Relaxed structures: Cu2GeS2Se

In Cu2GeS2Se, a fraction x of the Ge atoms was replaced by Pb. Every composition used one cell of 12 atoms with 2 of these sites, and the atoms and the lattice relaxed.

Cu2GeS2Se (Imm2), relaxed in PBEsol:
{"group": "Imm2", "cell": {"a": 3.815, "b": 11.191, "c": 5.323}, "sites": [["Cu", "4d", 0, 0.3233, 0.0004], ["Ge", "2a", 0, 0, 0.9433], ["S", "4d", 0, 0.1706, 0.7235], ["Se", "2b", 0, 0.5, 0.7363]]}

Cu2GeS2Se (Imm2), relaxed in r2SCAN+rVV10:
{"group": "Imm2", "cell": {"a": 3.814, "b": 11.215, "c": 5.353}, "sites": [["Cu", "4d", 0, 0.3232, 0.9999], ["Ge", "2a", 0, 0, 0.943], ["S", "4d", 0, 0.1687, 0.7262], ["Se", "2b", 0, 0.5, 0.7322]]}

Cu4PbGeS4Se2 (Cm), relaxed in PBEsol:
{"group": "Cm", "cell": {"a": 6.623, "b": 11.597, "c": 6.634, "beta": 108.14}, "sites": [["Cu", "4b", 0.4981, 0.3169, 0.5021], ["Cu", "4b", 0.4987, 0.1756, 0.9976], ["Ge", "2a", 0.478, 0, 0.5242], ["Pb", "2a", 0.4685, 0.5, 0.0338], ["S", "4b", 0.3492, 0.3075, 0.1479], ["S", "4b", 0.3617, 0.1658, 0.6398], ["Se", "2a", 0.3626, 0.5, 0.5989], ["Se", "2a", 0.4029, 0, 0.141]]}

Cu4PbGeS4Se2 (Cm), relaxed in r2SCAN+rVV10:
{"group": "Cm", "cell": {"a": 6.647, "b": 11.63, "c": 6.647, "beta": 107.91}, "sites": [["Cu", "4b", 0.0007, 0.3241, 0.002], ["Cu", "4b", 0.002, 0.1839, 0.4987], ["Ge", "2a", 0.0217, 0.5, 0.4757], ["Pb", "2a", 0.0307, 0, 0.966], ["S", "4b", 0.1374, 0.3366, 0.3613], ["S", "4b", 0.1503, 0.1909, 0.8534], ["Se", "2a", 0.0991, 0.5, 0.8562], ["Se", "2a", 0.1403, 0, 0.3989]]}

Cu2PbS2Se (Cm), relaxed in r2SCAN:
{"group": "Cm", "cell": {"a": 6.778, "b": 12.208, "c": 3.929, "beta": 125.42}, "sites": [["Cu", "4b", 0.4904, 0.1824, 0.9905], ["Pb", "2a", 0.4465, 0.5, 0.9464], ["S", "4b", 0.2005, 0.3113, 0.7006], ["Se", "2a", 0.2989, 0, 0.7987]]}

Cu2PbS2Se (Cm), relaxed in PBEsol:
{"group": "Cm", "cell": {"a": 6.719, "b": 12.097, "c": 3.889, "beta": 125.34}, "sites": [["Cu", "4b", 0.0093, 0.3182, 0.0094], ["Pb", "2a", 0.0545, 0, 0.054], ["S", "4b", 0.3013, 0.1902, 0.3016], ["Se", "2a", 0.197, 0.5, 0.1967]]}
